Relaxed surfaces of Sc2RhIn (P4/mmm)

Miller indices refer to the conventional cell with roughly a = 3.3 Å, c = 7.5 Å. A slab's termination, or an adsorbate's site, needn't be the most stable one. Unless it was free, the lattice is the bulk crystal's, which may come from another functional.

A (110) slab (4 In, 4 Rh and 8 Sc atoms), relaxed in r2SCAN:
16
Lattice="4.5364 0 0 0 7.6112 0 0 0 21.7047" pbc="T T F"
Sc 0 1.553 7.36
In 2.268 3.806 7.367
Sc 0 6.058 7.36
Rh 2.268 0 7.695
In 0 3.806 9.574
Rh 0 0 9.71
Sc 2.268 1.617 9.707
Sc 2.268 5.994 9.707
Rh 2.268 0 11.995
Sc 0 1.617 11.998
Sc 0 5.994 11.998
In 2.268 3.806 12.131
Rh 0 0 14.009
Sc 2.268 1.553 14.345
In 0 3.806 14.338
Sc 2.268 6.058 14.345

A (110) slab with O added as an adsorbate (8 In, 1 O, 8 Rh and 16 Sc atoms), relaxed in r2SCAN with the first 16 atoms held:
33
Lattice="4.5364 7.6112 0 -4.5364 7.6112 0 0 0 21.7047" pbc="T T F"
Sc 0 1.553 6.11
In -2.268 3.806 6.117
In 2.268 3.806 6.117
Sc 0 6.058 6.11
Sc 0 9.165 6.11
Sc 0 13.669 6.11
Rh -2.268 7.611 6.445
Rh 2.268 7.611 6.445
In 0 3.806 8.324
In 0 11.417 8.324
Rh 0 0 8.46
Sc -2.268 5.994 8.457
Sc 2.268 5.994 8.457
Rh 0 7.611 8.46
Sc -2.268 9.228 8.457
Sc 2.268 9.228 8.457
Sc 0.034 5.985 10.741
Rh -2.272 7.611 10.694
Rh 2.285 7.611 10.724
Sc 0.034 9.238 10.741
Sc -0.013 1.616 10.761
Sc -0.013 13.606 10.761
In -2.255 3.805 10.89
In -2.255 11.417 10.89
Rh -0.093 7.611 12.68
Rh -4.274 7.611 12.775
In 0.017 3.803 13.064
Sc -2.232 6.024 13.069
Sc -2.232 9.199 13.069
In 0.017 11.419 13.064
Sc 2.293 6.074 13.244
Sc 2.293 9.148 13.244
O 3.078 7.611 14.101

A (110) slab with O added as an adsorbate (8 In, 1 O, 8 Rh and 16 Sc atoms), relaxed in r2SCAN with the first 16 atoms held:
33
Lattice="4.5364 7.6112 0 -4.5364 7.6112 0 0 0 21.7047" pbc="T T F"
Sc 0 1.553 6.11
In -2.268 3.806 6.117
In 2.268 3.806 6.117
Sc 0 6.058 6.11
Sc 0 9.165 6.11
Sc 0 13.669 6.11
Rh -2.268 7.611 6.445
Rh 2.268 7.611 6.445
In 0 3.806 8.324
In 0 11.417 8.324
Rh 0 0 8.46
Sc -2.268 5.994 8.457
Sc 2.268 5.994 8.457
Rh 0 7.611 8.46
Sc -2.268 9.228 8.457
Sc 2.268 9.228 8.457
Sc -0.024 1.625 10.745
Sc 0.024 5.986 10.745
Rh -2.268 7.611 10.672
Sc 0.024 9.236 10.745
Sc -0.024 13.597 10.745
Rh 2.268 7.611 10.774
In -2.268 3.808 10.87
In -2.268 11.415 10.87
Rh -4.294 7.611 12.711
Rh -0.242 7.611 12.711
In 0 3.805 13.055
Sc -2.268 5.998 13.072
Sc -2.268 9.225 13.072
In 0 11.416 13.055
Sc 2.268 6.045 13.243
Sc 2.268 9.175 13.243
O 2.268 7.61 14.292
